Relaxed surfaces of AuMg7Ca24O32 (C2/m)

Miller indices refer to the conventional cell with roughly a = 11.5 Å, b = 13.2 Å, c = 10.9 Å, beta = 99.0°. A slab's termination, or an adsorbate's site, needn't be the most stable one. Unless it was free, the lattice is the bulk crystal's, which may come from another functional.

A (201) slab (3 Au, 72 Ca, 21 Mg and 96 O atoms, net moment 3 μB), relaxed in r2SCAN with the first 64 atoms held:
192
Lattice="13.1785 0 0 6.5892 13.1697 0 0 0 27.2514" pbc="T T F"
Ca 13.178 9.882 12.24
Au 0 0 12.349
Mg 3.36 0 12.349
Mg 6.589 0 12.349
Mg 9.819 0 12.349
Mg 3.295 6.585 12.349
Mg 9.884 6.585 12.349
Mg 13.178 6.578 12.315
O 4.946 8.149 12.34
O 8.232 8.149 12.34
O 11.502 8.112 12.324
O 14.855 8.112 12.324
Ca 6.589 9.885 12.341
Ca 9.896 9.873 12.338
Ca 16.461 9.873 12.338
O 8.298 11.614 12.346
O 18.059 11.614 12.346
O 11.522 11.652 12.316
O 14.835 11.652 12.316
O 4.933 1.518 12.382
O 8.245 1.518 12.382
O 1.709 1.556 12.352
O 11.47 1.556 12.352
Ca 3.307 3.297 12.36
Ca 9.872 3.297 12.36
Ca 13.178 3.285 12.357
O 11.535 5.021 12.358
O 14.822 5.021 12.358
O 4.913 5.058 12.374
O 8.266 5.058 12.374
Mg 6.589 6.591 12.383
Ca 6.589 3.288 12.458
O 13.178 9.878 14.416
O 6.589 6.587 14.584
Ca 4.932 1.63 14.738
Ca 8.247 1.63 14.738
Ca 4.923 4.939 14.714
Ca 8.256 4.939 14.714
Ca 11.536 4.939 14.714
Ca 14.821 4.939 14.714
O 9.89 6.596 14.656
O 13.178 6.596 14.673
O 16.467 6.596 14.656
Ca 4.932 8.247 14.69
Ca 8.247 8.247 14.69
Ca 11.55 8.253 14.677
Ca 14.807 8.253 14.677
O 6.589 9.891 14.743
Ca 8.221 11.548 14.743
Ca 11.547 11.5 14.685
Ca 14.81 11.5 14.685
Ca 18.136 11.548 14.743
O 9.887 13.159 14.665
O 13.178 13.157 14.685
O 16.47 13.159 14.665
Ca 1.629 1.625 14.75
Ca 11.55 1.625 14.75
O 3.288 3.282 14.772
O 6.589 3.291 14.844
O 9.89 3.282 14.772
O 13.178 3.282 14.755
O 9.881 9.888 14.763
O 16.476 9.888 14.763
O 0 0 15.012
Ca 13.178 0.008 7.422
Au 6.589 3.287 7.518
Ca 6.589 0.004 7.555
O 4.873 1.741 7.618
O 8.305 1.741 7.618
O 1.663 1.802 7.622
O 11.516 1.802 7.622
O 4.861 4.832 7.622
O 8.317 4.832 7.622
Ca 6.589 6.575 7.571
Ca 9.898 6.6 7.584
Ca 13.178 6.582 7.586
Ca 16.459 6.6 7.584
O 8.271 11.369 7.619
O 11.537 11.426 7.649
O 14.82 11.426 7.649
O 18.086 11.369 7.619
Ca 9.871 13.153 7.561
Ca 16.486 13.153 7.561
O 11.55 4.836 7.684
O 14.807 4.836 7.684
O 4.955 8.321 7.67
O 8.224 8.321 7.67
O 11.523 8.341 7.66
O 14.834 8.341 7.66
Mg 3.219 3.292 7.81
Mg 9.96 3.292 7.81
Mg 13.178 3.303 7.824
Mg 6.589 9.857 7.814
Mg 9.868 9.882 7.814
Mg 13.178 9.889 7.814
Mg 16.489 9.882 7.814
O 6.589 13.166 9.602
O 3.284 3.283 9.944
O 9.895 3.283 9.944
O 9.876 9.885 9.944
O 13.178 9.88 9.897
O 16.48 9.885 9.944
Ca 8.216 11.566 9.943
Ca 18.141 11.566 9.943
O 3.297 0.012 10
O 6.589 0.016 9.971
O 9.882 0.012 10
Ca 1.628 1.601 9.951
Ca 11.55 1.601 9.951
Ca 4.972 1.672 9.986
Ca 8.207 1.672 9.986
O 13.178 3.278 9.971
Ca 4.973 4.912 9.995
Ca 8.205 4.912 9.995
Ca 11.525 4.951 10.005
Ca 14.832 4.951 10.005
O 3.304 6.573 10.015
O 6.589 6.569 9.98
O 9.874 6.573 10.015
O 13.178 6.586 10.049
Ca 4.945 8.203 9.991
Ca 8.233 8.203 9.991
Ca 11.519 8.211 9.976
Ca 14.837 8.211 9.976
O 6.589 9.889 9.956
Ca 11.524 11.56 9.963
Ca 14.833 11.56 9.963
O 6.589 3.291 10.282
Ca 6.589 6.59 17.027
Ca 3.281 -0.001 17.081
Ca 9.897 -0.001 17.081
O 4.935 1.731 17.078
O 8.244 1.731 17.078
O 1.665 1.767 17.113
O 11.513 1.767 17.113
Mg 3.28 3.286 17.083
Mg 6.589 3.289 17.054
Mg 9.898 3.286 17.083
Mg 13.178 3.293 17.101
O 11.538 4.846 17.069
O 14.819 4.846 17.069
O 4.929 4.851 17.064
O 8.249 4.851 17.064
Ca 3.296 6.586 17.056
Ca 9.883 6.586 17.056
Ca 13.178 6.596 17.059
O 4.945 8.335 17.058
O 8.233 8.335 17.058
O 11.491 8.34 17.091
O 14.866 8.34 17.091
Mg 6.589 9.884 17.094
Mg 9.833 9.884 17.102
Au 13.178 9.879 17.105
Mg 16.524 9.884 17.102
O 8.25 11.398 17.11
O 11.49 11.419 17.099
O 14.867 11.419 17.099
O 18.107 11.398 17.11
Ca 13.178 13.157 17.067
Ca 6.589 13.168 17.183
O 6.589 3.293 19.24
O 3.298 3.299 19.268
O 9.881 3.299 19.268
O 13.178 3.299 19.274
O 6.589 6.585 19.344
O 13.178 6.593 19.349
O 6.589 9.873 19.272
O 9.885 9.872 19.26
O 16.472 9.872 19.26
Ca 1.657 1.679 19.426
Ca 4.945 1.666 19.375
Ca 8.233 1.666 19.375
Ca 11.522 1.679 19.426
Ca 4.943 4.918 19.365
Ca 8.235 4.918 19.365
Ca 11.53 4.928 19.375
Ca 14.827 4.928 19.375
O 9.891 6.593 19.378
O 16.466 6.593 19.378
Ca 4.939 8.247 19.373
Ca 8.239 8.247 19.373
Ca 8.247 11.492 19.427
Ca 18.11 11.492 19.427
O 9.891 13.163 19.4
O 13.178 13.163 19.357
O 16.466 13.163 19.4
O 0 0.002 19.487
Ca 11.558 8.283 19.475
Ca 14.799 8.283 19.475
Ca 11.56 11.472 19.48
Ca 14.797 11.472 19.48
O 13.178 9.878 19.968

A (021) slab (2 Au, 48 Ca, 14 Mg and 64 O atoms, net moment 2 μB), relaxed in r2SCAN:
128
Lattice="11.5251 0 0 4.0016 12.6592 0 0 0 26.2545" pbc="T T F"
Ca 5.151 1.888 7.47
Ca 7.157 8.267 7.58
Mg 11.932 4.968 8.115
Mg 13.891 11.243 8.122
O 6.021 0.093 8.175
O 1.959 6.045 8.224
O 8 6.426 8.196
O 15.399 12.373 8.201
O 6.686 3.088 8.414
O 12.404 3.216 8.523
O 8.711 9.394 8.469
O 14.454 9.508 8.522
Ca 1.54 1.135 8.729
Ca 3.662 7.445 8.81
Ca 10.557 10.629 8.827
Ca 8.566 4.331 8.897
O 3.592 1.97 8.951
Ca 2.983 4.176 9.001
Ca 9.766 7.516 9.049
Ca 4.961 10.563 9.023
Ca 7.753 1.188 9.057
O 5.778 8.466 9.3
O 10.68 5.393 9.53
O 12.634 11.704 9.524
O 9.608 2.372 9.735
O 4.76 5.447 9.69
O 11.637 8.698 9.727
O 6.804 11.612 9.777
Ca 4.665 0.246 10.129
Ca 6.756 6.553 10.225
Mg 11.399 3.284 10.341
Ca 12.584 6.652 10.344
Mg 7.887 9.855 10.344
Ca 10.536 0.316 10.358
Au 5.729 3.432 10.355
Mg 13.433 9.589 10.366
O 9.653 10.92 10.947
O 7.924 4.727 11.044
O 6.65 1.402 11.146
O 0.854 1.495 11.077
O 2.014 4.576 11.061
O 2.887 7.815 11.071
O 8.658 7.84 11.109
O 3.954 10.914 11.062
Ca 2.837 2.541 11.692
Ca 9.709 5.778 11.742
Ca 4.873 8.879 11.684
Ca 10.643 8.924 11.747
Ca 11.624 12.028 11.71
Ca 5.875 12.076 11.737
Ca 8.637 2.627 11.766
Ca 3.888 5.775 11.763
O 6.886 9.94 12.35
O 3.873 0.634 12.433
O 9.597 0.56 12.418
O 4.878 3.6 12.388
O 10.685 3.652 12.406
O 5.887 6.943 12.437
O 11.673 6.917 12.444
O 12.634 9.981 12.371
Mg 7.756 8.056 13.043
Mg 5.731 1.645 13.093
Ca 6.798 4.909 13.104
Ca 12.557 4.864 13.143
Ca 8.732 11.225 13.111
Mg 11.556 1.785 13.161
Mg 13.534 8.033 13.211
Ca 14.491 11.18 13.15
O 1.89 2.796 13.821
O 7.691 2.87 13.837
O 3.877 9.146 13.817
O 9.616 9.172 13.81
O 10.605 12.437 13.849
O 2.878 6.149 13.905
O 8.655 6.108 13.883
O 4.886 12.489 13.867
Ca 8.651 0.803 14.488
Ca 3.889 4.012 14.517
Ca 9.665 4.061 14.545
Ca 10.647 7.165 14.508
Ca 5.876 10.314 14.492
Ca 11.58 10.311 14.513
Ca 2.925 0.889 14.562
Ca 4.891 7.209 14.57
O 10.638 2.028 15.109
O 12.631 8.249 15.146
O 4.908 1.935 15.178
O 5.81 5.175 15.193
O 6.877 8.274 15.184
O 13.366 11.362 15.211
O 7.75 11.513 15.193
O 11.636 5.169 15.307
Mg 5.888 0.146 15.913
Ca 6.751 3.114 15.896
Mg 13.402 6.234 15.911
Mg 7.857 6.5 15.888
Ca 8.705 9.437 15.91
Au 4.035 12.656 15.9
Ca 14.534 9.536 16.03
Ca 1.098 3.184 16.126
O 7.68 1.058 16.52
O 2.961 4.477 16.477
O 9.652 7.391 16.527
O 5.004 10.642 16.564
O 8.655 4.385 16.73
O 10.61 10.696 16.724
O 3.986 7.623 16.954
Ca 9.535 2.242 17.198
Ca 4.803 5.526 17.231
Ca 11.524 8.573 17.205
O 2.17 1.46 17.303
Ca 6.781 11.913 17.254
Ca 10.732 5.46 17.427
Ca 6.102 8.644 17.444
Ca 12.724 11.758 17.358
Ca 4.223 2.294 17.526
O 4.884 0.214 17.732
O 6.836 6.581 17.733
O 10.602 0.341 17.84
O 12.579 6.695 17.786
O 7.805 10.044 18.031
O 11.266 3.337 18.08
O 5.89 3.716 18.054
Mg 7.398 4.846 18.133
O 13.289 9.663 18.058
Mg 9.358 11.121 18.139
Ca 2.607 7.821 18.674
Ca 0.612 1.542 18.785

A (11-1) slab (2 Au, 48 Ca, 14 Mg and 64 O atoms, net moment 2 μB), relaxed in r2SCAN with the first 52 atoms held:
128
Lattice="8.7536 0 0 -2.3257 13.0713 0 0 0 29.5324" pbc="T T F"
O 5.594 1.136 11.935
O 4.467 7.688 11.983
O 3.878 10.868 12.027
O 5.06 4.348 12.056
Ca 6.912 3.021 12.522
Ca 6.356 6.32 12.507
Ca 5.771 9.583 12.496
Ca 5.172 12.846 12.507
O 0.06 1.764 12.946
O -0.464 4.928 12.988
O -1.101 8.284 12.964
O -1.68 11.478 13.01
Ca 1.868 0.382 13.383
Mg 1.363 3.635 13.36
Ca 0.746 6.954 13.43
Mg 0.166 10.225 13.397
O 3.1 2.362 13.738
O 2.001 8.927 13.735
O 2.571 5.552 13.842
O 1.357 12.027 13.818
Ca 4.971 0.913 14.268
Ca 4.456 4.228 14.298
Ca 3.864 7.552 14.297
Ca 3.302 10.797 14.282
O 6.148 2.695 14.684
O 5.717 6.193 14.848
O 5.187 9.515 14.757
O 4.618 12.659 14.817
Ca 8.127 1.597 15.174
Au 7.587 4.878 15.189
Ca 7.048 8.16 15.204
Mg 6.424 11.414 15.189
O 0.703 3.564 15.53
O 1.234 0.241 15.622
O -0.523 10.168 15.561
O 0.272 7.061 15.694
Ca 2.557 2.204 16.081
Ca 1.965 5.528 16.08
Ca 1.45 8.843 16.11
Ca 0.793 12.031 16.096
O 3.85 4.205 16.536
O 4.42 0.829 16.643
O 3.321 7.394 16.64
O 2.738 10.8 16.56
Ca 5.675 2.803 16.948
Mg 5.058 6.122 17.018
Ca 4.552 9.375 16.995
Mg 3.929 12.603 16.982
O 7.521 1.472 17.414
O 6.885 4.828 17.39
O 6.36 7.993 17.432
O 5.774 11.349 17.368
O 6.825 5.001 7.652
O 5.67 11.603 7.654
Ca -0.502 3.432 7.89
Ca -1.537 9.995 7.918
Au 0.144 0.243 8.062
Mg -0.856 6.434 8.318
O 1.307 1.991 8.404
O 0.025 8.298 8.37
O 0.812 5.226 8.601
O -0.182 11.595 8.562
Ca 3.203 0.596 8.85
Ca 2.066 7.166 8.903
Ca 2.653 3.886 8.956
Ca 1.574 10.389 8.966
O 3.882 5.956 9.428
O 2.726 12.47 9.401
Ca 5.709 4.558 9.542
O 4.41 2.488 9.557
O 3.307 9.017 9.57
Ca 4.547 11.092 9.603
Mg 6.086 1.266 9.988
Mg 4.94 7.783 10.018
O 7.476 3.036 10.106
O 6.333 9.596 10.073
O 6.971 6.497 10.237
O 5.698 13.047 10.304
Ca 0.644 1.84 10.669
Ca -0.501 8.378 10.686
Ca -1.061 11.637 10.676
Ca 0.11 5.071 10.755
O 2.511 0.516 11.105
O 1.989 3.709 11.247
O 1.39 7.087 11.152
O 0.831 10.238 11.23
Mg 3.799 2.471 11.589
Ca 3.231 5.695 11.614
Mg 2.622 9.013 11.626
Ca 2.042 12.226 11.579
Ca 0.048 3.476 17.827
Ca -0.486 6.713 17.835
Ca -1.1 10.016 17.849
Ca 0.64 0.144 17.857
O 1.982 2.071 18.329
O 1.371 5.411 18.348
O 0.861 8.625 18.369
O 0.223 11.959 18.373
Ca 3.213 4.041 18.735
Mg 3.813 0.762 18.782
Mg 2.657 7.335 18.792
Ca 2.068 10.598 18.771
O 4.416 6.054 19.196
O 3.259 12.595 19.224
O 5.012 2.597 19.301
O 3.862 9.134 19.324
Ca 6.998 1.394 19.629
Ca 5.852 7.928 19.648
Ca 6.343 4.65 19.921
Ca 5.192 11.19 19.93
O -0.45 3.263 20.015
O -1.599 9.792 20.044
O 0.119 0.199 20.109
O -1.035 6.729 20.093
Mg 1.309 1.984 20.282
Mg 0.16 8.526 20.299
Ca 0.629 5.267 20.574
Ca -0.529 11.806 20.597
O 3.1 0.696 20.856
O 2.385 3.8 20.944
O 1.942 7.232 20.861
O 1.233 10.348 20.973
Ca 3.597 5.69 21.383
Ca 2.447 12.235 21.41
Ca 4.158 2.623 21.467
Ca 3.004 9.163 21.491
O 5.263 4.458 21.808
O 4.106 10.994 21.825

A (11-2) slab (3 Au, 72 Ca, 21 Mg and 96 O atoms, net moment 3 μB), relaxed in r2SCAN with the first 84 atoms held:
192
Lattice="8.7536 0 0 -3.4922 19.3301 0 0 0 29.582" pbc="T T F"
Ca 3.197 7.73 11.738
Mg 0.196 12.551 11.729
Mg 6.254 2.893 11.764
Ca -2.873 17.437 11.762
O 5.063 1.063 12.041
O -1.106 10.66 12.039
O 1.953 5.773 12.134
O 4.551 15.479 12.162
Ca 0.283 18.409 12.35
Ca 0.65 3.823 12.361
Ca 6.332 8.65 12.37
Ca 3.289 13.451 12.379
O 8.1 1.872 12.588
O 1.934 11.51 12.552
O -0.894 16.599 12.625
O 5.037 6.636 12.658
Mg 3.79 4.72 12.966
Ca 0.702 9.539 12.958
Au -2.333 14.385 12.966
Ca 3.386 19.23 12.974
O 2.543 2.804 13.274
O -0.52 7.567 13.344
O 4.982 12.17 13.307
O 2.154 17.26 13.379
Ca 1.248 0.789 13.562
Ca 6.93 5.616 13.571
Ca 3.804 10.361 13.582
Ca 0.798 15.319 13.552
O 5.626 3.666 13.797
O -0.463 13.29 13.77
O 2.517 8.377 13.89
O 5.194 18.109 13.893
Ca 4.383 1.709 14.194
Mg 1.326 6.546 14.168
Ca -1.793 11.332 14.17
Mg 3.892 16.218 14.203
O 0.058 4.584 14.487
O 2.683 14.259 14.467
O 5.778 9.334 14.584
O -0.339 19.068 14.599
Ca 7.515 2.59 14.791
Ca 4.461 7.406 14.778
Ca 1.39 12.233 14.786
Ca -1.658 17.1 14.753
O 3.16 5.467 14.964
O 5.718 15.155 15.028
O 6.22 0.592 15.104
O 0.067 10.239 15.088
Ca 1.905 3.522 15.414
Mg -1.17 8.316 15.391
Ca 4.508 13.11 15.369
Mg 1.461 17.981 15.391
O 6.346 6.393 15.695
O 0.194 16.04 15.679
O 0.695 1.476 15.755
O 3.254 11.164 15.818
Ca 5.023 4.399 15.997
Ca 1.952 9.225 16.005
Ca -1.102 14.042 15.992
Ca 4.579 18.862 16.03
O 0.636 7.297 16.199
O 3.261 16.894 16.184
O 3.73 2.373 16.316
O 6.355 12.048 16.296
Mg 2.522 0.413 16.58
Ca -0.547 5.299 16.613
Mg 5.088 10.085 16.615
Ca 2.03 14.922 16.589
O 3.897 8.255 16.893
O -2.273 17.852 16.89
O 6.877 3.341 17.013
O 0.787 12.966 16.986
Ca 5.615 1.313 17.231
Ca 2.609 6.271 17.201
Ca -0.517 11.016 17.212
Ca 5.165 15.842 17.221
O 6.934 9.065 17.439
O 0.767 18.702 17.403
O 1.431 4.461 17.476
O 3.871 13.828 17.509
Au -0.007 2.247 17.817
Ca 5.712 7.093 17.825
Mg 2.623 11.912 17.817
Ca -0.465 16.731 17.809
Ca 4.545 5.952 7.46
Ca -1.619 15.625 7.524
O -0.073 8.513 7.816
O 3.396 4.159 7.864
O 6.002 13.817 7.877
O 2.597 18.29 7.896
Au -1.111 6.856 7.999
Ca 2.019 2.183 8.132
Ca 4.609 11.825 8.153
O 6.373 5.137 8.314
O 0.317 15.093 8.336
Mg 1.664 16.727 8.462
Ca 2.01 8.227 8.635
Ca 4.617 17.94 8.633
O 0.854 0.348 8.709
O 3.442 9.993 8.703
Ca 5.119 3.097 8.808
Ca -1.054 12.721 8.811
O 3.698 1.232 9.113
O 0.72 6.044 9.101
O 6.309 10.882 9.102
O 3.23 15.722 9.196
O 3.894 7.005 9.342
Ca -0.607 4.111 9.368
Ca 1.982 13.801 9.379
O -2.265 16.644 9.4
Mg 5.059 9.122 9.573
Mg -1.015 18.864 9.568
Ca 5.649 0.197 9.705
Ca -0.563 9.787 9.758
O 0.786 11.854 9.813
Ca 5.124 14.695 9.843
O 6.948 2.217 9.854
Ca 2.568 5.009 9.854
O 1.255 3.03 10.131
O 3.859 12.69 10.137
O 0.723 17.63 10.134
O 6.73 8.045 10.303
Mg -0.061 1.145 10.472
Ca 5.696 5.982 10.514
Mg 2.538 10.78 10.471
Ca -0.46 15.655 10.566
O 1.377 8.845 10.753
O 4.054 18.542 10.804
O 4.477 3.99 10.94
O -1.623 13.601 10.893
Ca 0.05 6.882 11.133
Ca 3.164 2.065 11.191
Ca 5.746 11.676 11.22
Ca 2.734 16.565 11.209
O 1.857 0.086 11.436
O 7.527 4.869 11.415
O 4.411 9.692 11.432
O 1.37 14.484 11.449
O 1.39 10.091 18.135
O -1.664 14.768 18.149
O 7.38 0.206 18.184
O 4.501 5.138 18.168
Ca 0.031 7.975 18.347
Ca 2.602 17.598 18.349
Ca 3.096 3.178 18.462
Ca 5.724 12.788 18.453
O 1.725 1.218 18.681
O 4.358 10.897 18.709
O 7.497 5.894 18.798
O 1.346 15.572 18.773
Mg 6.162 4.19 19.08
Ca 3.208 8.877 19.11
Mg 0.11 13.772 19.058
Ca -2.943 18.496 19.108
O 5.105 2.306 19.395
O 1.957 6.958 19.41
O -1.048 11.954 19.393
O 4.557 16.576 19.366
Ca 3.362 14.621 19.729
Ca 3.682 0.175 19.813
Ca 0.736 4.941 19.824
Ca 6.296 9.838 19.796
O 4.975 7.678 19.889
O -1.172 17.311 19.893
Mg 3.888 5.904 20.026
Mg -2.226 15.508 20.014
Ca 0.675 10.687 20.219
Ca 6.836 1.038 20.276
O 2 12.694 20.277
O 2.774 4.298 20.438
O -0.542 8.724 20.381
O 5.362 13.928 20.439
O 2.062 18.368 20.407
O 8.186 2.963 20.847
Ca 6.841 6.937 20.85
Ca 0.688 16.579 20.858
Ca 3.727 11.215 21.027
O 5.728 4.89 21.101
Mg 1.093 7.788 21.133
O -0.401 14.506 21.085
Mg 3.697 17.401 21.113
Ca 1.065 1.449 21.229
O 2.261 9.458 21.17
O 4.89 19.02 21.17
Ca 4.23 3.121 21.434
Ca -1.923 12.762 21.435
O 3.157 1.26 21.626
O 5.747 10.927 21.622
O 0.035 6.132 21.746
O 2.638 15.713 21.699
Ca 1.487 13.934 22.031
Ca 7.581 4.407 22.261
